Relaxed structures: R-3m KPrO2(10-14) on Fm-3m SrO(100)

1 cell of KPrO2(10-14) on 2 of SrO(100), with [1-210] along [011]; the film is strained by −0.2% and −2.9% in the plane and +1.5% along its normal. The learned potential PET-MAD placed the film on the substrate, for up to three pairs of terminations. DFT then relaxed up to 6 Å on each side of the interface, with the rest of the substrate held and the rest of the film rigid, and the same atoms of each slab alone.

The interface (7 K, 28 O, 7 Pr and 14 Sr atoms), relaxed in r2SCAN+rVV10:
56
Lattice="3.6408 0 0 0 7.2816 0 0 0 48" pbc="T T F"
Sr 3.64 0 6.917
Sr 3.64 3.641 6.917
O 1.819 1.816 6.988
O 1.819 5.457 6.988
O 3.639 0.001 9.469
Sr 1.821 1.822 9.467
O 3.639 3.642 9.469
Sr 1.821 5.463 9.467
Sr 0 0 12.049
O 1.82 1.82 12.049
Sr 0 3.641 12.049
O 1.82 5.461 12.049
O 0 0 14.623
Sr 1.82 1.82 14.623
O 0 3.641 14.623
Sr 1.82 5.461 14.623
Sr 0 0 17.198
O 1.82 1.82 17.198
Sr 0 3.641 17.198
O 1.82 5.461 17.198
Sr 1.822 1.819 19.75
O 0.001 3.663 19.766
Sr 1.822 5.47 19.782
O 0.001 7.271 19.785
O 1.823 1.818 22.238
Sr 0.002 3.589 22.324
Sr 0.003 0.059 22.369
O 1.823 5.495 22.429
O 0.004 3.885 24.807
Pr 1.824 5.397 24.901
K 1.824 1.851 24.986
O 0.004 7.051 25.03
O 1.825 5.636 27.328
Pr 0.004 7.199 27.515
K 0.005 3.569 27.572
O 1.825 1.498 27.762
O 0.005 0.032 29.956
Pr 1.824 1.625 30.178
K 1.824 5.269 30.182
O 0.002 3.221 30.401
O 1.826 1.754 32.607
Pr 0.004 3.347 32.829
K 0.004 6.991 32.833
O 1.823 4.943 33.053
O 0.005 3.476 35.258
K 1.824 1.431 35.485
Pr 1.824 5.069 35.481
O 0.002 6.665 35.704
O 1.827 5.235 37.919
K 0.008 3.184 38.156
Pr 0.002 6.789 38.201
O 1.824 1.117 38.444
O 0.008 6.999 40.587
Pr 1.822 1.368 40.796
O 0.005 2.83 40.873
K 1.832 4.916 41.009

The strained slab of R-3m KPrO2(10-14) alone (7 K, 14 O and 7 Pr atoms), relaxed in r2SCAN+rVV10:
28
Lattice="3.6408 0 0 0 7.2816 0 0 0 30.24" pbc="T T F"
K 1.83 1.903 7.001
O 0.007 3.994 7.129
Pr 1.827 5.465 7.267
O 0.008 7.114 7.401
O 1.828 5.679 9.563
Pr 0.007 0.026 9.783
K 0.008 3.616 9.835
O 1.828 1.567 10.042
O 0.008 0.108 12.246
Pr 1.827 1.701 12.469
K 1.827 5.345 12.473
O 0.005 3.297 12.692
O 1.829 1.83 14.897
Pr 0.007 3.423 15.12
K 0.007 7.067 15.124
O 1.826 5.019 15.343
O 0.008 3.552 17.549
K 1.827 1.507 17.775
Pr 1.827 5.144 17.771
O 0.005 6.74 17.995
O 1.831 5.311 20.209
K 0.011 3.26 20.446
Pr 0.005 6.865 20.491
O 1.827 1.193 20.734
O 0.011 7.075 22.878
Pr 1.825 1.444 23.086
O 0.008 2.906 23.163
K 1.835 4.992 23.3
